Relaxed structures: P63/mmc Hf(0001) on Pnma PtGe(101)

11 cells of Hf(0001) on 3 of PtGe(101), with [5-4-10] along [10-1]; the film is strained by +1.3% and −4.5% in the plane and +0.4% along its normal. The learned potential PET-MAD placed the film on the substrate, for up to three pairs of terminations. DFT then relaxed up to 6 Å on each side of the interface, with the rest of the substrate held and the rest of the film rigid, and the same atoms of each slab alone.

The interface (Ge36Hf55Pt36), relaxed in r2SCAN+rVV10:
127
Lattice="0 8.3815 0 -11.1385 0 0 0 0 38.4" pbc="T T F"
Ge -10.212 6.091 7.612
Ge -6.499 6.091 7.612
Ge -2.786 6.091 7.612
Pt -10.212 0.187 7.87
Pt -6.499 0.187 7.87
Pt -2.786 0.187 7.87
Pt -8.36 4.451 7.875
Pt -4.647 4.451 7.875
Pt -0.934 4.451 7.875
Ge -10.212 2.659 8.323
Ge -6.5 2.659 8.323
Ge -2.787 2.659 8.323
Ge -8.353 0.407 9.376
Ge -4.64 0.407 9.376
Ge -0.928 0.407 9.376
Ge -8.349 5.336 10.117
Ge -4.636 5.336 10.117
Ge -0.923 5.336 10.117
Pt -8.362 2.807 10.265
Pt -4.649 2.807 10.265
Pt -0.936 2.807 10.265
Pt -10.205 6.993 10.306
Pt -6.492 6.993 10.306
Pt -2.779 6.993 10.306
Pt -8.352 0.38 11.888
Pt -4.639 0.38 11.888
Pt -0.926 0.38 11.888
Pt -10.215 4.567 11.886
Pt -6.502 4.567 11.886
Pt -2.789 4.567 11.886
Ge -10.21 2.086 11.976
Ge -6.497 2.086 11.976
Ge -2.784 2.086 11.976
Ge -10.21 7.055 12.745
Ge -6.497 7.055 12.745
Ge -2.785 7.055 12.745
Ge -8.354 4.807 13.565
Ge -4.641 4.807 13.565
Ge -0.928 4.807 13.565
Ge -8.35 1.392 14.345
Ge -4.664 1.403 14.327
Ge -0.928 1.396 14.301
Pt -10.2 3.109 14.418
Pt -2.789 3.13 14.364
Pt -8.366 7.304 14.433
Pt -4.648 7.304 14.412
Pt -0.936 7.289 14.417
Pt -6.505 3.11 14.46
Pt -2.791 0.723 15.948
Pt -10.286 0.624 16.036
Pt -4.63 4.914 16.002
Pt -0.908 4.877 16.032
Pt -6.46 0.663 16.09
Pt -8.33 4.8 16.087
Ge -10.17 6.54 16.22
Ge -6.526 6.567 16.184
Ge -2.778 6.623 16.169
Ge -2.737 3.102 16.81
Ge -10.231 3.104 16.895
Ge -6.371 3.143 16.981
Ge -8.437 0.799 17.783
Ge -0.906 0.92 18.044
Ge -4.75 1.06 18.122
Ge -1.052 5.948 18.425
Ge -4.678 6.095 18.419
Pt -8.353 3.115 18.543
Pt -0.957 3.411 18.54
Pt -4.372 3.655 18.547
Pt -2.82 7.77 18.489
Ge -8.387 5.655 18.614
Pt -10.194 7.567 18.635
Pt -6.683 7.561 18.585
Hf -10.386 1.71 20.497
Hf -7.375 0.936 20.639
Hf -2.298 2.197 20.582
Hf -3.11 5.316 20.594
Hf -1.1 7.647 20.75
Hf -4.377 8.256 20.719
Hf -0.058 4.711 20.762
Hf -6.233 5.999 20.835
Hf -5.267 2.955 20.863
Hf -8.26 3.882 21.009
Hf -9.127 6.933 20.98
Hf -1.957 4.054 23.12
Hf -9.116 0.472 23.17
Hf -0.932 1.069 23.159
Hf -3.929 1.72 23.222
Hf -10.116 3.333 23.241
Hf -4.924 4.839 23.238
Hf -2.979 7.094 23.155
Hf -6.118 7.954 23.182
Hf -6.961 2.547 23.326
Hf -11.063 6.369 23.27
Hf -7.983 5.62 23.397
Hf -7.241 0.752 25.803
Hf -10.279 1.514 25.803
Hf -2.178 2.276 25.803
Hf -5.216 3.038 25.803
Hf -8.254 3.799 25.803
Hf -0.153 4.561 25.803
Hf -3.191 5.323 25.803
Hf -6.229 6.085 25.803
Hf -9.266 6.847 25.803
Hf -1.166 7.609 25.803
Hf -4.204 8.371 25.803
Hf -9.018 0.293 28.374
Hf -0.918 1.055 28.374
Hf -3.955 1.817 28.374
Hf -6.993 2.579 28.374
Hf -10.031 3.341 28.374
Hf -1.93 4.103 28.374
Hf -4.968 4.865 28.374
Hf -8.006 5.627 28.374
Hf -11.043 6.389 28.374
Hf -2.943 7.151 28.374
Hf -5.981 7.912 28.374
Hf -4.214 0.027 30.811
Hf -7.252 0.788 30.811
Hf -10.29 1.55 30.811
Hf -2.189 2.312 30.811
Hf -5.227 3.074 30.811
Hf -8.265 3.836 30.811
Hf -0.164 4.598 30.811
Hf -3.202 5.36 30.811
Hf -6.24 6.122 30.811
Hf -9.277 6.884 30.811
Hf -1.177 7.646 30.811

The strained slab of P63/mmc Hf(0001) alone (Hf55), relaxed in r2SCAN+rVV10:
55
Lattice="0 8.3815 0 -11.1385 0 0 0 0 23.04" pbc="T T F"
Hf -4.254 0.028 6.536
Hf -7.292 0.789 6.535
Hf -10.33 1.552 6.535
Hf -2.229 2.314 6.535
Hf -5.267 3.076 6.535
Hf -8.304 3.837 6.536
Hf -0.204 4.599 6.536
Hf -3.241 5.361 6.536
Hf -6.28 6.124 6.535
Hf -9.317 6.885 6.535
Hf -1.216 7.647 6.535
Hf -9.073 0.294 8.925
Hf -0.972 1.056 8.925
Hf -4.01 1.818 8.925
Hf -7.048 2.579 8.925
Hf -10.085 3.341 8.925
Hf -1.985 4.103 8.925
Hf -5.023 4.865 8.925
Hf -8.06 5.627 8.925
Hf -11.098 6.389 8.925
Hf -2.997 7.151 8.925
Hf -6.035 7.913 8.925
Hf -7.265 0.758 11.517
Hf -10.303 1.52 11.517
Hf -2.202 2.282 11.517
Hf -5.24 3.044 11.517
Hf -8.277 3.806 11.517
Hf -0.177 4.568 11.517
Hf -3.214 5.33 11.517
Hf -6.252 6.092 11.517
Hf -9.29 6.854 11.517
Hf -1.189 7.616 11.517
Hf -4.227 8.378 11.517
Hf -9.042 0.299 14.088
Hf -0.941 1.061 14.088
Hf -3.979 1.823 14.088
Hf -7.017 2.585 14.088
Hf -10.054 3.347 14.088
Hf -1.954 4.109 14.088
Hf -4.992 4.871 14.088
Hf -8.029 5.633 14.088
Hf -11.067 6.395 14.088
Hf -2.966 7.157 14.088
Hf -6.004 7.919 14.088
Hf -4.238 0.033 16.525
Hf -7.276 0.795 16.525
Hf -10.313 1.557 16.525
Hf -2.213 2.319 16.525
Hf -5.25 3.081 16.525
Hf -8.288 3.843 16.525
Hf -0.188 4.605 16.525
Hf -3.225 5.367 16.525
Hf -6.263 6.129 16.525
Hf -9.301 6.891 16.525
Hf -1.2 7.653 16.525

The interface (Ge36Hf55Pt36), relaxed in r2SCAN+rVV10:
127
Lattice="0 8.3815 0 -11.1385 0 0 0 0 38.4" pbc="T T F"
Ge -8.353 0.291 7.414
Ge -4.64 0.291 7.414
Ge -0.927 0.291 7.414
Ge -8.354 5.196 7.975
Ge -4.641 5.196 7.975
Ge -0.928 5.196 7.975
Pt -10.215 6.974 8.188
Pt -6.502 6.974 8.188
Pt -2.789 6.974 8.188
Pt -8.353 2.718 8.369
Pt -4.64 2.718 8.369
Pt -0.928 2.718 8.369
Pt -10.214 4.578 9.847
Pt -6.501 4.578 9.847
Pt -2.788 4.578 9.847
Pt -8.356 0.26 9.919
Pt -4.643 0.26 9.919
Pt -0.931 0.26 9.919
Ge -10.21 2.047 9.865
Ge -6.497 2.047 9.865
Ge -2.784 2.047 9.865
Ge -10.21 7.001 10.664
Ge -6.497 7.001 10.664
Ge -2.784 7.001 10.664
Ge -8.355 4.773 11.515
Ge -4.642 4.773 11.515
Ge -0.929 4.773 11.515
Ge -8.352 1.355 12.256
Ge -4.64 1.355 12.256
Ge -0.927 1.355 12.256
Pt -10.21 3.06 12.356
Pt -6.497 3.06 12.356
Pt -2.785 3.06 12.356
Pt -8.354 7.241 12.424
Pt -4.641 7.241 12.424
Pt -0.928 7.241 12.424
Pt -4.63 4.857 13.937
Pt -6.515 0.717 13.984
Pt -10.24 0.751 13.99
Pt -8.368 4.898 13.971
Pt -0.926 4.856 13.967
Pt -2.772 0.689 14.055
Ge -10.255 6.589 14.159
Ge -6.452 6.564 14.165
Ge -2.781 6.541 14.293
Ge -10.216 3.195 14.828
Ge -6.51 3.197 14.787
Ge -2.747 3.218 14.847
Ge -4.62 1.027 15.845
Ge -8.33 1.012 15.881
Ge -0.974 1.018 15.958
Pt -8.335 3.497 16.403
Pt -4.705 3.508 16.417
Pt -10.201 7.744 16.36
Pt -6.409 7.703 16.374
Pt -0.837 3.569 16.529
Ge -8.292 6.003 16.513
Pt -2.856 7.686 16.548
Ge -4.638 5.932 17.122
Ge -0.675 6.009 17.127
Ge -2.906 3.565 18.089
Ge -6.483 3.737 18.362
Ge -10.318 3.934 18.524
Ge -6.664 0.435 18.615
Ge -10.246 0.513 18.612
Pt -1.237 1.811 18.709
Pt -6.6 6.229 18.728
Pt -9.523 6.428 18.748
Pt -8.43 2.204 18.805
Pt -2.55 5.856 18.766
Ge -2.936 0.009 18.932
Pt -4.645 1.999 18.968
Hf -4.812 4.457 20.725
Hf -1.779 3.624 20.777
Hf -7.875 4.994 20.799
Hf -8.693 8.119 20.811
Hf -10.852 5.759 20.915
Hf -5.675 7.435 20.929
Hf -0.688 0.381 21.002
Hf -6.673 2.023 20.981
Hf -9.953 2.665 20.986
Hf -2.706 6.613 21.214
Hf -3.593 1.257 21.262
Hf -7.53 6.837 23.326
Hf -8.556 1.487 23.401
Hf -0.576 2.299 23.393
Hf -3.552 3.247 23.365
Hf -6.508 3.837 23.36
Hf -9.536 4.532 23.405
Hf -4.563 6.111 23.44
Hf -10.511 7.574 23.39
Hf -5.516 0.739 23.491
Hf -1.374 5.267 23.475
Hf -2.391 8.338 23.62
Hf -0.667 0.461 26.003
Hf -3.705 1.223 26.003
Hf -6.743 1.985 26.003
Hf -9.78 2.747 26.003
Hf -1.68 3.509 26.003
Hf -4.718 4.271 26.003
Hf -7.755 5.033 26.003
Hf -10.793 5.795 26.003
Hf -2.692 6.557 26.003
Hf -5.73 7.319 26.003
Hf -8.768 8.081 26.003
Hf -2.444 0.002 28.574
Hf -5.482 0.764 28.574
Hf -8.52 1.526 28.574
Hf -0.419 2.288 28.574
Hf -3.457 3.05 28.574
Hf -6.495 3.812 28.574
Hf -9.533 4.574 28.574
Hf -1.432 5.336 28.574
Hf -4.47 6.098 28.574
Hf -7.507 6.86 28.574
Hf -10.545 7.622 28.574
Hf -0.678 0.498 31.011
Hf -3.716 1.26 31.011
Hf -6.754 2.022 31.011
Hf -9.791 2.784 31.011
Hf -1.691 3.546 31.011
Hf -4.729 4.308 31.011
Hf -7.766 5.07 31.011
Hf -10.804 5.832 31.011
Hf -2.703 6.593 31.011
Hf -5.741 7.356 31.011
Hf -8.779 8.117 31.011
